Relaxed point defects in MgHg2S3 (Imm2)

Each is one defect in a periodic cell, named by the atoms that it adds and removes. Nearby atoms may have rearranged, and its site needn't be the most stable one. Unless it was free, the lattice is the bulk crystal's, which may come from another functional.

One interstitial Co atom (CoHg16Mg8S24, charge +2, atomic moments summing to 2.7 μB), relaxed in r2SCAN+rVV10:
49
Lattice="8.251 0 -5.7812 -8.251 0 -5.7812 0 12.3126 0" pbc="T T T"
Hg -0.047 4.008 -11.527
Hg 0.168 8.138 -11.393
S -0.086 10.336 -10.216
S -0.049 1.941 -10.102
S -0.026 6.091 -10.013
Hg 2.014 2.105 -8.661
Mg -2.052 6.142 -8.685
Mg 2.015 6.115 -8.699
Hg -2.109 2.054 -8.6
Co 4.13 8.234 -8.635
Hg -2.096 10.434 -8.628
Hg 1.846 10.455 -8.641
S -1.967 8.184 -7.364
S 2.083 4.191 -7.254
S 2.177 8.173 -7.337
S -2.021 4.205 -7.218
S 2.068 0.064 -7.092
S 6.187 0.066 -7.095
S -6.148 0.042 -7.013
S -2.097 0.031 -7.012
Hg -4.124 8.071 -6.113
Hg -4.119 3.782 -5.949
Mg 0.009 0.034 -5.807
Mg 4.129 0.017 -5.806
Hg 4.135 4.047 -5.768
Hg 0.057 4.013 -5.748
Mg -4.123 12.201 -5.665
Hg -0.152 8.145 -5.629
Hg 4.117 8.168 -5.488
S 0.074 10.337 -4.432
S 4.115 10.38 -4.355
S -4.133 1.92 -4.306
S 0.032 1.947 -4.32
S 4.121 1.962 -4.344
S -4.132 10.116 -4.287
S 0.046 6.1 -4.241
S 4.133 6.072 -4.173
S -4.117 6.29 -4.185
Hg -2.038 2.111 -2.876
Mg -1.992 6.126 -2.923
Mg 2.067 6.145 -2.903
Hg -1.871 10.447 -2.859
Hg 2.088 2.067 -2.825
Hg 2.068 10.443 -2.841
S -2.177 8.174 -1.551
S 1.969 8.187 -1.578
S -2.068 4.202 -1.476
S 2.03 4.211 -1.434
Mg -0.004 0.031 -0.032

One interstitial Co atom (CoHg16Mg8S24, charge +4, atomic moments summing to 4.2 μB), loosely relaxed in r2SCAN+rVV10:
49
Lattice="8.251 0 -5.7812 -8.251 0 -5.7812 0 12.3126 0" pbc="T T T"
Hg 0.303 8.028 -11.28
S -0.117 10.279 -10.283
S -0.044 1.898 -10.073
S -0.03 6.006 -9.985
Hg 2.006 2.189 -8.67
Mg -2.067 6.131 -8.673
Mg 2 6.096 -8.676
Hg 1.705 10.638 -8.699
Hg -2.086 2.087 -8.582
Hg -2.088 10.506 -8.64
S -1.917 8.21 -7.38
S 2.293 8.262 -7.428
S -6.224 4.21 -7.184
S -2.063 4.217 -7.183
S 2.088 4.214 -7.206
S 6.147 4.225 -7.197
S 2.087 0.098 -7.101
S 6.192 0.118 -7.1
S -2.09 0.035 -6.998
S -6.13 0.052 -7
Hg -4.123 8.139 -6.317
Hg -4.146 3.627 -5.977
Mg 0.023 0.012 -5.823
Mg 4.141 0.007 -5.831
Hg 0.019 3.915 -5.786
Hg 8.199 3.908 -5.764
Hg 4.106 3.911 -5.719
Mg -4.111 12.206 -5.666
Hg -0.301 8.034 -5.499
Hg 4.109 8.141 -5.337
S 0.122 10.273 -4.487
S 4.124 10.38 -4.375
S -4.124 1.878 -4.259
S 0.032 1.903 -4.31
S 4.127 1.884 -4.29
S -4.119 10.083 -4.263
S 0.043 6.006 -4.213
S 4.129 6.014 -4.19
S -4.116 6.425 -4.184
Hg -2.012 2.218 -2.892
Mg -1.982 6.097 -2.899
Mg 2.072 6.127 -2.89
Co -4.117 8.306 -2.907
Hg -1.724 10.654 -2.924
Hg 2.07 2.095 -2.828
Hg 2.086 10.515 -2.848
S 1.926 8.209 -1.598
S -2.292 8.26 -1.644
Mg 0.006 0.026 -0.044
